Relaxed point defects in OsRuSi3 (Pbcn)

Each is one defect in a periodic cell, named by the atoms that it adds and removes. Nearby atoms may have rearranged, and its site needn't be the most stable one. Unless it was free, the lattice is the bulk crystal's, which may come from another functional.

Ru in place of one Si atom (Os16Ru17Si47, charge +2), loosely relaxed in r2SCAN:
80
Lattice="0 8.9355 -5.5682 0 8.9355 5.5682 11.1425 0 0" pbc="T T T"
Si 2.05 8.337 -5.124
Os 2.858 10.482 -4.272
Ru 5.641 9.627 -4.201
Ru 0.1 9.336 -4.137
Os 8.455 10.629 -4.096
Ru 0.909 11.946 -3.638
Si 4.054 8.115 -3.396
Si 9.201 8.376 -3.28
Si 4.769 11.572 -3.156
Si 0.838 7.123 -3.104
Si 6.403 6.32 -2.488
Si 10.317 10.751 -2.38
Si 3.499 13.921 -2.359
Si 3.584 5.041 -2.288
Si 1.961 9.503 -2.288
Si 9.65 5.319 -2.19
Si 7.105 9.806 -2.218
Si 9.57 14.207 -2.142
Os 2.733 11.726 -1.555
Os 2.885 2.788 -1.468
Os 2.748 7.284 -1.482
Ru 5.592 4.121 -1.422
Ru 5.58 8.252 -1.413
Ru 11.135 8.595 -1.352
Ru 5.526 13.032 -1.411
Os 8.337 2.814 -1.303
Ru 0.045 3.792 -1.282
Os 8.421 7.261 -1.315
Os 8.308 11.737 -1.306
Ru 0.008 12.72 -1.297
Si 1.425 5.517 -0.56
Si 4.079 9.847 -0.61
Si 1.547 14.262 -0.586
Si 7.536 5.067 -0.507
Si 9.123 9.484 -0.457
Si 7.52 13.956 -0.457
Si 0.913 1.766 -0.38
Si 4.748 6.3 -0.355
Si 4.738 15.227 -0.361
Si 0.802 10.78 -0.24
Si 6.426 2.648 0.31
Si 6.41 11.569 0.311
Si 10.342 16.007 0.292
Si 10.316 7.129 0.368
Si 3.605 12.83 0.428
Si 3.493 3.92 0.541
Si 2.019 8.404 0.486
Si 9.505 3.755 0.608
Si 7.031 7.993 0.573
Si 9.643 12.549 0.606
Si 7.038 16.903 0.574
Os 2.864 6.187 1.289
Os 2.75 10.634 1.293
Os 2.849 15.068 1.303
Ru 5.582 4.816 1.366
Ru 0.011 9.287 1.436
Ru 5.59 9.634 1.375
Ru 5.59 13.768 1.36
Ru 0.016 14.109 1.431
Ru 0.017 5.174 1.464
Os 8.343 6.107 1.473
Os 8.426 10.628 1.482
Os 8.337 15.074 1.47
Si 4.144 8.016 2.186
Si 1.555 12.567 2.227
Si 7.524 3.875 2.314
Si 9.133 8.393 2.318
Si 7.558 12.844 2.307
Si 4.763 11.587 2.427
Si 0.857 7.149 2.461
Si 6.4 6.274 3.105
Si 10.345 10.805 3.131
Si 2.05 9.481 3.251
Si 7.043 9.879 3.358
Os 2.75 7.241 4.071
Ru 5.603 8.233 4.149
Ru 0.02 8.607 4.209
Os 8.416 7.238 4.252
Si 4.212 9.894 4.938
Si 9.131 9.486 5.072

Ru in place of one Si atom (Os16Ru17Si47, charge +4), loosely relaxed in r2SCAN:
80
Lattice="0 8.9355 -5.5682 0 8.9355 5.5682 11.1425 0 0" pbc="T T T"
Si 1.969 8.341 -5.104
Si 7.072 8.044 -4.979
Os 2.748 10.561 -4.281
Ru 0.026 9.349 -4.168
Ru 5.576 9.628 -4.166
Os 8.418 10.598 -4.099
Si 4.091 8.022 -3.375
Si 1.145 12.134 -3.408
Si 9.179 8.359 -3.281
Si 0.817 7.13 -3.155
Si 4.76 11.493 -2.998
Si 6.401 6.333 -2.475
Si 10.285 10.72 -2.4
Si 3.545 5.053 -2.265
Si 2.009 9.503 -2.271
Si 3.6 13.96 -2.326
Si 9.685 5.396 -2.214
Si 7.119 9.763 -2.191
Si 9.686 14.321 -2.192
Os 2.727 7.298 -1.473
Os 2.824 11.751 -1.479
Os 2.864 2.732 -1.447
Ru 0.022 3.805 -1.392
Ru 5.563 8.243 -1.382
Ru 0.001 8.555 -1.394
Ru 0 12.695 -1.39
Ru 5.576 13.05 -1.365
Os 8.288 2.802 -1.32
Ru 5.494 4.134 -1.284
Os 8.402 7.265 -1.315
Os 8.315 11.715 -1.307
Si 1.194 5.696 -0.633
Si 4.1 9.861 -0.586
Si 1.555 14.232 -0.616
Si 7.584 5.031 -0.497
Si 9.153 9.48 -0.46
Si 7.589 13.955 -0.479
Si 0.793 1.803 -0.407
Si 4.72 6.308 -0.343
Si 0.829 10.781 -0.285
Si 4.759 15.225 -0.31
Si 6.397 2.571 0.289
Si 6.413 11.567 0.329
Si 10.331 16.012 0.285
Si 10.289 7.131 0.368
Si 2.016 8.421 0.5
Si 3.608 12.851 0.481
Si 9.663 3.557 0.578
Ru 3.487 3.939 0.624
Si 7.064 8.048 0.593
Si 9.667 12.511 0.586
Os 2.852 6.222 1.299
Os 2.745 10.636 1.313
Os 2.831 15.07 1.313
Ru 5.62 4.81 1.422
Ru 0.034 5.137 1.395
Ru 11.138 9.282 1.396
Ru 5.58 9.643 1.4
Ru 5.582 13.76 1.443
Ru 0.016 14.106 1.381
Os 8.312 6.123 1.472
Os 8.413 10.612 1.474
Os 8.324 15.088 1.466
Si 4.073 8.099 2.204
Si 1.543 12.559 2.223
Si 7.605 3.876 2.301
Si 9.14 8.387 2.313
Si 7.602 12.852 2.276
Si 4.749 11.595 2.437
Si 0.834 7.101 2.474
Si 6.426 6.292 3.133
Si 10.309 10.811 3.075
Si 1.981 9.494 3.24
Si 7.058 9.825 3.361
Os 2.758 7.261 4.089
Ru 5.597 8.22 4.178
Ru 0.001 8.59 4.183
Os 8.418 7.256 4.252
Si 4.057 9.717 4.974
Si 9.142 9.502 5.068

Ru in place of one Si atom (Os16Ru17Si47, charge +6), loosely relaxed in r2SCAN:
80
Lattice="0 8.9355 -5.5682 0 8.9355 5.5682 11.1425 0 0" pbc="T T T"
Si 1.949 8.325 -5.113
Si 7.1 8.075 -4.976
Os 2.77 10.539 -4.277
Ru 5.553 9.639 -4.185
Ru 0.043 9.38 -4.148
Os 8.419 10.585 -4.099
Si 4.13 7.964 -3.369
Si 1.072 12.051 -3.423
Si 9.198 8.35 -3.282
Si 0.815 7.136 -3.145
Si 4.765 11.462 -2.955
Si 6.408 6.327 -2.471
Si 10.271 10.716 -2.372
Si 3.556 5.059 -2.251
Si 1.982 9.502 -2.26
Si 3.621 13.984 -2.344
Si 9.661 5.366 -2.208
Si 7.137 9.754 -2.191
Si 9.691 14.336 -2.199
Os 2.739 7.313 -1.468
Os 2.813 11.746 -1.506
Os 2.869 2.725 -1.43
Ru 0.038 3.81 -1.396
Ru 5.565 8.244 -1.393
Ru -0.001 8.549 -1.384
Ru 11.136 12.706 -1.382
Ru 5.572 13.059 -1.362
Os 8.303 2.809 -1.323
Ru 5.501 4.137 -1.285
Os 8.399 7.269 -1.314
Os 8.308 11.717 -1.306
Si 1.19 5.719 -0.637
Si 4.084 9.843 -0.589
Si 1.562 14.229 -0.631
Si 7.584 5.031 -0.492
Si 7.581 13.967 -0.48
Si 0.793 1.802 -0.419
Si 9.155 9.479 -0.449
Si 4.736 6.308 -0.334
Si 0.82 10.804 -0.26
Si 4.757 15.241 -0.3
Si 6.423 2.574 0.273
Si 6.407 11.561 0.312
Si 10.337 15.995 0.273
Si 10.283 7.124 0.372
Si 2 8.429 0.499
Si 3.62 12.845 0.459
Si 9.674 3.546 0.576
Ru 3.462 3.932 0.646
Si 7.08 8.067 0.591
Si 9.634 12.544 0.582
Os 2.856 6.233 1.283
Os 2.75 10.641 1.307
Os 2.823 15.057 1.322
Ru 5.609 4.789 1.43
Ru 0.041 5.122 1.392
Ru 11.134 9.285 1.4
Ru 5.583 9.65 1.403
Ru 5.579 13.765 1.441
Ru 0.025 14.1 1.388
Os 8.308 6.128 1.472
Os 8.407 10.616 1.473
Os 8.332 15.088 1.465
Si 4.062 8.12 2.197
Si 1.586 12.585 2.241
Si 7.615 3.879 2.302
Si 9.142 8.388 2.314
Si 7.588 12.851 2.278
Si 0.836 7.095 2.467
Si 4.747 11.595 2.453
Si 6.424 6.302 3.121
Si 10.312 10.831 3.052
Si 1.963 9.5 3.224
Si 7.065 9.835 3.359
Os 2.759 7.265 4.081
Ru 5.599 8.227 4.176
Ru 0.003 8.586 4.193
Os 8.42 7.259 4.252
Si 4.021 9.679 4.958
Si 9.151 9.513 5.061

Ru in place of one Si atom (Os16Ru17Si47, charge -2), loosely relaxed in r2SCAN:
80
Lattice="0 8.9355 -5.5682 0 8.9355 5.5682 11.1425 0 0" pbc="T T T"
Si 2.026 8.311 -5.13
Os 2.878 10.415 -4.293
Ru 5.631 9.601 -4.196
Ru 0.059 9.28 -4.144
Os 8.426 10.587 -4.098
Si 3.991 8.136 -3.403
Si 9.17 8.369 -3.255
Si 4.742 11.575 -3.171
Si 0.833 7.117 -3.121
Si 6.388 6.271 -2.461
Si 10.353 10.861 -2.495
Si 3.454 13.87 -2.356
Si 3.573 5.007 -2.271
Si 1.925 9.513 -2.3
Si 9.627 5.288 -2.165
Si 7.036 9.814 -2.209
Os 2.911 2.748 -1.474
Os 2.732 7.264 -1.483
Os 2.776 11.671 -1.524
Ru 5.614 4.092 -1.431
Ru 5.556 8.214 -1.407
Ru 11.118 8.579 -1.37
Ru 5.518 13.03 -1.412
Os 8.35 2.796 -1.298
Ru 0.064 3.768 -1.336
Os 8.393 7.245 -1.317
Os 8.252 11.691 -1.309
Ru 11.07 12.717 -1.247
Si 1.251 5.642 -0.581
Si 4.055 9.806 -0.612
Si 1.487 14.245 -0.6
Si 7.574 5.013 -0.468
Si 9.124 9.51 -0.504
Si 7.558 13.936 -0.513
Si 4.714 15.196 -0.374
Si 0.912 1.795 -0.32
Si 4.726 6.256 -0.343
Si 0.787 10.767 -0.302
Si 6.427 2.651 0.347
Si 10.253 7.174 0.344
Si 6.386 11.564 0.307
Si 10.321 16.02 0.342
Si 3.579 12.814 0.427
Si 1.994 8.394 0.479
Si 3.33 3.88 0.604
Si 7.025 8.02 0.567
Si 9.602 12.556 0.598
Si 7.015 16.874 0.585
Si 9.76 3.487 0.664
Os 2.821 6.166 1.289
Os 2.735 10.604 1.299
Os 2.831 15.037 1.305
Ru 5.539 4.771 1.363
Ru 11.074 5.309 1.359
Ru 11.134 9.298 1.421
Ru 5.563 9.625 1.375
Ru 5.567 13.748 1.361
Os 8.271 6.156 1.48
Os 8.4 10.618 1.479
Ru 11.138 14.103 1.455
Os 8.314 15.042 1.469
Ru 0.988 3.113 1.787
Si 4.089 8.017 2.189
Si 1.549 12.546 2.227
Si 7.589 3.914 2.299
Si 9.107 8.397 2.303
Si 7.534 12.825 2.317
Si 0.822 7.15 2.44
Si 4.749 11.58 2.418
Si 6.378 6.253 3.092
Si 10.346 10.781 3.13
Si 2.034 9.471 3.274
Si 9.807 5.496 3.382
Si 7.041 9.858 3.361
Os 2.718 7.208 4.07
Ru 5.585 8.214 4.148
Ru 0.008 8.586 4.205
Os 8.403 7.252 4.255
Si 4.264 9.919 4.939
Si 9.126 9.476 5.071

Ru in place of one Si atom (Os16Ru17Si47, charge -4), loosely relaxed in r2SCAN:
80
Lattice="0 8.9355 -5.5682 0 8.9355 5.5682 11.1425 0 0" pbc="T T T"
Si 1.915 8.3 -5.081
Si 7.026 8.069 -4.973
Ru 11.076 9.255 -4.168
Ru 5.549 9.679 -4.167
Os 2.677 10.325 -4.138
Os 8.379 10.62 -4.099
Si 3.915 8.171 -3.357
Si 9.092 8.385 -3.261
Si 4.612 11.672 -3.183
Si 0.805 7.055 -3.054
Si 6.384 6.317 -2.463
Si 10.312 10.77 -2.467
Si 3.629 13.951 -2.396
Si 3.596 5.004 -2.287
Si 9.68 5.358 -2.194
Si 6.951 9.921 -2.206
Si 1.987 9.443 -2.149
Os 2.81 2.76 -1.64
Os 2.715 7.186 -1.461
Ru 0.015 3.734 -1.387
Ru 5.646 4.148 -1.445
Ru 5.551 8.259 -1.397
Ru 11.108 8.559 -1.363
Os 2.792 11.751 -1.443
Ru 11.115 12.692 -1.378
Ru 5.564 13.055 -1.395
Os 8.327 2.794 -1.305
Os 8.401 7.247 -1.309
Os 8.284 11.728 -1.319
Si 4.166 9.947 -0.591
Si 1.578 14.186 -0.608
Si 3.961 0.9 -0.547
Si 7.613 5.036 -0.475
Si 1.726 5.079 -0.474
Si 9.095 9.481 -0.491
Si 7.574 13.965 -0.491
Si 0.913 1.803 -0.276
Si 4.693 6.257 -0.334
Si 0.79 10.763 -0.313
Si 4.72 15.252 -0.32
Si 6.35 2.712 0.349
Si 10.345 7.067 0.337
Si 6.419 11.606 0.344
Si 10.303 16.046 0.353
Ru 3.57 3.781 0.502
Si 1.987 8.374 0.466
Si 3.588 12.84 0.485
Si 9.729 3.515 0.602
Si 6.945 7.918 0.578
Si 9.688 12.477 0.564
Os 2.731 10.586 1.271
Os 2.816 15.055 1.324
Ru 5.686 4.972 1.405
Ru 0.035 5.141 1.412
Os 2.876 6.274 1.361
Ru 11.134 9.285 1.407
Ru 5.592 9.648 1.391
Ru 5.576 13.769 1.367
Ru 11.12 14.096 1.39
Os 8.347 6.165 1.48
Os 8.416 10.629 1.472
Os 8.287 15.087 1.471
Si 1.755 3.616 2.017
Si 1.487 12.528 2.142
Si 4.015 8.173 2.227
Si 7.598 3.935 2.294
Si 9.122 8.387 2.276
Si 7.566 12.86 2.317
Si 4.747 11.578 2.442
Si 0.842 7.108 2.455
Si 10.326 10.75 3.134
Si 6.403 6.34 3.163
Si 1.971 9.498 3.259
Si 9.738 5.426 3.368
Si 7.046 9.864 3.376
Os 2.729 7.25 4.114
Ru 5.555 8.281 4.2
Ru 11.137 8.566 4.184
Os 8.403 7.273 4.26
Si 9.153 9.498 5.095

Ru in place of one Si atom (Os16Ru17Si47, charge +3, atomic moments summing to 1 μB), loosely relaxed in r2SCAN:
80
Lattice="0 8.9355 -5.5682 0 8.9355 5.5682 11.1425 0 0" pbc="T T T"
Si 2.053 8.34 -5.124
Os 2.86 10.493 -4.271
Ru 5.644 9.627 -4.2
Ru 0.111 9.353 -4.12
Os 8.462 10.636 -4.097
Ru 0.898 11.944 -3.64
Si 4.056 8.116 -3.393
Si 9.197 8.377 -3.286
Si 0.843 7.115 -3.099
Si 4.772 11.569 -3.149
Si 6.403 6.324 -2.49
Si 10.279 10.716 -2.358
Si 3.504 13.919 -2.353
Si 3.588 5.043 -2.291
Si 1.965 9.499 -2.287
Si 9.646 5.321 -2.191
Si 7.105 9.812 -2.218
Si 9.562 14.207 -2.143
Os 2.737 11.722 -1.553
Os 2.882 2.789 -1.471
Os 2.746 7.282 -1.48
Ru 5.59 4.123 -1.42
Ru 5.58 8.256 -1.414
Ru 11.134 8.592 -1.356
Ru 5.532 13.033 -1.41
Os 8.335 2.813 -1.302
Ru 0.041 3.796 -1.284
Os 8.419 7.262 -1.316
Os 8.318 11.746 -1.303
Ru 0.022 12.709 -1.349
Si 1.439 5.501 -0.56
Si 4.083 9.849 -0.604
Si 1.549 14.259 -0.573
Si 7.53 5.072 -0.508
Si 7.518 13.962 -0.455
Si 0.918 1.768 -0.397
Si 4.748 6.303 -0.355
Si 9.116 9.474 -0.445
Si 4.738 15.23 -0.358
Si 0.813 10.773 -0.243
Si 6.422 2.651 0.312
Si 6.41 11.569 0.314
Si 10.34 16.01 0.292
Si 10.316 7.126 0.363
Si 3.609 12.829 0.429
Si 3.503 3.921 0.531
Si 2.023 8.4 0.491
Si 9.493 3.773 0.598
Si 7.025 7.986 0.575
Si 9.644 12.55 0.613
Si 7.027 16.89 0.572
Os 2.865 6.182 1.291
Os 2.751 10.634 1.294
Os 2.849 15.071 1.304
Ru 5.581 4.816 1.368
Ru 0.01 9.282 1.437
Ru 5.591 9.632 1.375
Ru 5.589 13.771 1.362
Ru 0.018 14.108 1.419
Ru 0.015 5.171 1.463
Os 8.343 6.106 1.471
Os 8.426 10.632 1.483
Os 8.341 15.075 1.469
Si 4.148 8.011 2.187
Si 1.556 12.568 2.223
Si 7.524 3.877 2.317
Si 9.13 8.394 2.316
Si 7.555 12.846 2.309
Si 4.764 11.587 2.426
Si 0.857 7.148 2.463
Si 6.399 6.277 3.105
Si 10.34 10.807 3.126
Si 2.057 9.476 3.249
Si 7.041 9.88 3.359
Os 2.746 7.236 4.074
Ru 5.601 8.234 4.151
Ru 0.02 8.618 4.221
Os 8.418 7.24 4.252
Si 4.215 9.898 4.939
Si 9.12 9.49 5.067

Ru in place of one Si atom (Os16Ru17Si47, charge +1, atomic moments summing to 1 μB), loosely relaxed in r2SCAN:
80
Lattice="0 8.9355 -5.5682 0 8.9355 5.5682 11.1425 0 0" pbc="T T T"
Si 2.052 8.33 -5.125
Os 2.886 10.448 -4.286
Ru 5.645 9.623 -4.198
Ru 0.103 9.342 -4.137
Os 8.447 10.615 -4.096
Ru 0.995 11.981 -3.644
Si 4.04 8.128 -3.393
Si 9.205 8.382 -3.27
Si 4.775 11.57 -3.156
Si 0.842 7.125 -3.098
Si 6.401 6.316 -2.485
Si 10.332 10.81 -2.428
Si 3.494 13.907 -2.354
Si 3.586 5.035 -2.284
Si 1.955 9.509 -2.29
Si 9.655 5.337 -2.188
Si 7.099 9.803 -2.213
Si 9.572 14.226 -2.15
Os 2.887 2.786 -1.464
Os 2.746 7.279 -1.477
Os 2.752 11.713 -1.546
Ru 5.598 4.114 -1.426
Ru 5.577 8.245 -1.409
Ru 11.133 8.6 -1.358
Ru 5.53 13.031 -1.415
Os 8.339 2.811 -1.308
Ru 0.041 3.799 -1.297
Os 8.417 7.264 -1.314
Os 8.301 11.739 -1.309
Ru 11.124 12.741 -1.279
Si 1.419 5.509 -0.558
Si 4.075 9.838 -0.606
Si 1.533 14.27 -0.58
Si 7.545 5.057 -0.504
Si 9.132 9.501 -0.473
Si 7.52 13.957 -0.46
Si 0.906 1.791 -0.36
Si 4.747 6.292 -0.351
Si 4.737 15.225 -0.36
Si 0.799 10.788 -0.261
Si 6.428 2.645 0.31
Si 6.408 11.568 0.31
Si 10.34 16.012 0.301
Si 10.313 7.129 0.356
Si 3.599 12.827 0.433
Si 2.011 8.401 0.485
Si 9.539 3.699 0.615
Si 3.475 3.899 0.566
Si 7.035 8.003 0.573
Si 9.643 12.55 0.609
Si 7.044 16.91 0.576
Os 2.852 6.175 1.295
Os 2.745 10.628 1.299
Os 2.848 15.064 1.307
Ru 5.573 4.809 1.363
Ru 0.01 9.292 1.432
Ru 5.585 9.632 1.375
Ru 5.586 13.765 1.36
Ru 0.015 14.114 1.444
Ru 11.138 5.174 1.463
Os 8.331 6.117 1.469
Os 8.425 10.628 1.48
Os 8.333 15.075 1.469
Si 4.129 8.019 2.187
Si 1.548 12.559 2.23
Si 7.529 3.881 2.306
Si 9.135 8.392 2.313
Si 7.558 12.846 2.307
Si 4.761 11.585 2.427
Si 0.845 7.146 2.458
Si 6.398 6.27 3.101
Si 10.348 10.8 3.135
Si 2.044 9.483 3.26
Si 7.049 9.87 3.356
Os 2.745 7.234 4.072
Ru 5.602 8.228 4.145
Ru 0.02 8.605 4.211
Os 8.413 7.246 4.252
Si 4.226 9.894 4.931
Si 9.133 9.487 5.073

Ru in place of one Si atom (Os16Ru17Si47, charge +5, atomic moments summing to 0.9 μB), loosely relaxed in r2SCAN:
80
Lattice="0 8.9355 -5.5682 0 8.9355 5.5682 11.1425 0 0" pbc="T T T"
Si 1.958 8.333 -5.105
Si 7.096 8.069 -4.978
Os 2.759 10.555 -4.283
Ru 0.038 9.377 -4.154
Ru 5.565 9.63 -4.174
Os 8.417 10.589 -4.101
Si 4.128 7.975 -3.372
Si 1.079 12.064 -3.421
Si 9.196 8.353 -3.281
Si 0.816 7.133 -3.147
Si 4.762 11.47 -2.973
Si 6.407 6.328 -2.47
Si 10.273 10.715 -2.377
Si 3.552 5.057 -2.253
Si 1.997 9.505 -2.268
Si 3.615 13.974 -2.341
Si 9.663 5.369 -2.21
Si 7.131 9.755 -2.191
Si 9.689 14.329 -2.197
Os 2.736 7.31 -1.47
Os 2.816 11.75 -1.495
Os 2.867 2.726 -1.438
Ru 0.032 3.809 -1.395
Ru 5.566 8.243 -1.386
Ru 0.002 8.552 -1.387
Ru 11.138 12.702 -1.384
Ru 5.573 13.053 -1.364
Os 8.298 2.808 -1.321
Ru 5.499 4.135 -1.285
Os 8.402 7.266 -1.314
Os 8.31 11.716 -1.307
Si 1.192 5.713 -0.632
Si 4.083 9.844 -0.588
Si 1.566 14.224 -0.627
Si 7.583 5.031 -0.493
Si 9.155 9.478 -0.451
Si 7.581 13.964 -0.481
Si 0.791 1.801 -0.422
Si 4.731 6.308 -0.337
Si 0.824 10.798 -0.266
Si 4.76 15.234 -0.305
Si 6.406 2.573 0.284
Si 6.408 11.562 0.317
Si 10.337 15.998 0.273
Si 10.286 7.125 0.371
Si 2.007 8.427 0.5
Si 3.62 12.847 0.466
Si 9.671 3.549 0.579
Ru 3.468 3.936 0.634
Si 7.073 8.06 0.593
Si 9.639 12.541 0.581
Os 2.855 6.233 1.291
Os 2.748 10.641 1.309
Os 2.826 15.061 1.319
Ru 5.609 4.803 1.426
Ru 0.039 5.126 1.395
Ru 11.136 9.284 1.401
Ru 5.582 9.65 1.401
Ru 5.581 13.766 1.442
Ru 0.021 14.103 1.386
Os 8.31 6.126 1.472
Os 8.409 10.616 1.474
Os 8.332 15.087 1.464
Si 4.069 8.112 2.201
Si 1.576 12.583 2.233
Si 7.605 3.878 2.301
Si 9.14 8.389 2.313
Si 7.591 12.85 2.277
Si 4.749 11.596 2.447
Si 0.837 7.098 2.47
Si 6.424 6.299 3.125
Si 10.312 10.83 3.056
Si 1.972 9.497 3.23
Si 7.058 9.836 3.36
Os 2.761 7.266 4.087
Ru 5.599 8.224 4.178
Ru 0.004 8.588 4.191
Os 8.421 7.257 4.252
Si 4.028 9.684 4.968
Si 9.148 9.51 5.061

Ru in place of one Si atom (Os16Ru17Si47, charge -1, atomic moments summing to 0.9 μB), loosely relaxed in r2SCAN:
80
Lattice="0 8.9355 -5.5682 0 8.9355 5.5682 11.1425 0 0" pbc="T T T"
Si 2.041 8.304 -5.128
Os 2.879 10.404 -4.296
Ru 0.066 9.288 -4.152
Ru 5.631 9.602 -4.192
Os 8.425 10.583 -4.097
Si 3.998 8.129 -3.398
Si 9.178 8.366 -3.255
Si 4.744 11.568 -3.162
Si 0.828 7.113 -3.11
Si 6.388 6.278 -2.459
Si 10.357 10.851 -2.503
Si 3.464 13.875 -2.357
Si 3.576 5.018 -2.271
Si 1.923 9.515 -2.298
Si 9.611 5.275 -2.173
Si 7.048 9.81 -2.207
Si 9.697 14.371 -2.177
Os 2.897 2.76 -1.467
Os 2.73 7.266 -1.477
Os 2.768 11.684 -1.534
Ru 5.605 4.092 -1.426
Ru 5.556 8.221 -1.406
Ru 11.116 8.587 -1.37
Ru 5.519 13.03 -1.412
Os 8.348 2.804 -1.297
Ru 0.056 3.774 -1.282
Os 8.396 7.244 -1.316
Os 8.263 11.707 -1.316
Ru 11.08 12.731 -1.293
Si 4.056 9.817 -0.611
Si 1.503 14.237 -0.601
Si 7.566 5.018 -0.467
Si 1.306 5.6 -0.548
Si 9.123 9.512 -0.503
Si 7.538 13.942 -0.495
Si 0.91 1.741 -0.375
Si 4.714 15.203 -0.369
Si 4.728 6.266 -0.341
Si 0.784 10.786 -0.297
Si 6.428 2.648 0.344
Si 10.259 7.16 0.343
Si 6.389 11.563 0.303
Si 10.321 16.016 0.331
Si 3.583 12.814 0.423
Si 1.992 8.399 0.48
Si 3.375 3.876 0.603
Si 7.022 8.024 0.566
Si 9.611 12.555 0.584
Si 7.013 16.876 0.589
Si 9.739 3.487 0.675
Os 2.825 6.166 1.295
Os 2.73 10.615 1.297
Os 2.826 15.036 1.307
Ru 5.541 4.778 1.365
Ru 11.065 5.274 1.419
Ru 11.132 9.306 1.42
Ru 5.562 9.629 1.376
Ru 5.566 13.752 1.364
Os 8.267 6.16 1.48
Os 8.402 10.622 1.476
Ru 11.137 14.098 1.454
Os 8.315 15.047 1.47
Ru 1.008 3.102 1.73
Si 4.103 8.009 2.191
Si 1.555 12.56 2.23
Si 7.574 3.91 2.293
Si 9.111 8.398 2.304
Si 7.532 12.825 2.313
Si 0.822 7.156 2.443
Si 4.745 11.584 2.417
Si 6.374 6.26 3.096
Si 10.34 10.797 3.124
Si 2.046 9.461 3.259
Si 7.04 9.863 3.359
Os 2.719 7.207 4.069
Ru 5.582 8.221 4.149
Ru 0.004 8.594 4.201
Os 8.396 7.255 4.258
Si 4.279 9.942 4.936
Si 9.12 9.476 5.07

Ru in place of one Si atom (Os16Ru17Si47, charge -3, atomic moments summing to 2.9 μB), loosely relaxed in r2SCAN:
80
Lattice="0 8.9355 -5.5682 0 8.9355 5.5682 11.1425 0 0" pbc="T T T"
Si 2.011 8.311 -5.125
Os 2.903 10.378 -4.304
Ru 11.14 9.21 -4.184
Ru 5.634 9.605 -4.189
Os 8.406 10.586 -4.096
Si 3.965 8.166 -3.4
Si 9.134 8.365 -3.272
Si 0.827 7.112 -3.118
Si 4.724 11.566 -3.142
Si 10.361 10.819 -2.489
Si 6.385 6.275 -2.448
Si 3.467 13.885 -2.36
Si 3.574 5.023 -2.265
Si 1.935 9.552 -2.31
Si 9.617 5.289 -2.177
Si 7.03 9.826 -2.204
Os 2.897 2.771 -1.459
Os 2.728 7.265 -1.478
Os 2.815 11.702 -1.473
Ru 5.613 4.101 -1.423
Ru 5.557 8.224 -1.401
Ru 11.125 8.604 -1.39
Ru 5.528 13.047 -1.407
Os 8.347 2.798 -1.296
Ru 0.046 3.768 -1.336
Os 8.394 7.253 -1.322
Os 8.259 11.706 -1.32
Ru 11.065 12.739 -1.276
Si 1.349 5.543 -0.55
Si 4.067 9.832 -0.604
Si 1.508 14.231 -0.603
Si 7.593 5.007 -0.46
Si 9.127 9.514 -0.507
Si 7.558 13.944 -0.515
Si 0.912 1.745 -0.357
Si 4.712 15.206 -0.367
Si 4.729 6.269 -0.338
Si 0.798 10.802 -0.299
Si 10.259 7.164 0.319
Si 6.389 11.577 0.306
Si 10.312 16.018 0.33
Si 6.424 2.662 0.358
Si 1.99 8.405 0.471
Si 3.581 12.825 0.456
Si 3.337 3.87 0.646
Si 7.018 8.037 0.564
Si 9.613 12.549 0.583
Si 7.001 16.869 0.587
Si 9.873 3.366 0.707
Os 2.834 6.186 1.293
Os 2.734 10.613 1.318
Os 2.828 15.042 1.311
Ru 5.533 4.781 1.368
Ru 11.055 5.292 1.359
Ru 11.13 9.306 1.399
Ru 5.564 9.643 1.383
Ru 5.566 13.757 1.371
Ru 11.131 14.099 1.444
Os 8.249 6.184 1.478
Os 8.4 10.623 1.473
Os 8.302 15.04 1.466
Ru 0.947 3.022 1.777
Si 4.089 8.033 2.194
Si 1.536 12.55 2.231
Si 7.602 3.926 2.274
Si 9.118 8.398 2.292
Si 7.531 12.826 2.321
Si 0.826 7.14 2.427
Si 4.748 11.592 2.43
Si 6.37 6.26 3.092
Si 10.336 10.782 3.119
Si 2.047 9.468 3.275
Si 9.738 5.464 3.358
Si 7.056 9.855 3.367
Os 2.719 7.214 4.075
Ru 5.583 8.224 4.148
Ru -0.001 8.589 4.17
Os 8.396 7.262 4.251
Si 4.276 9.937 4.931
Si 9.128 9.473 5.082
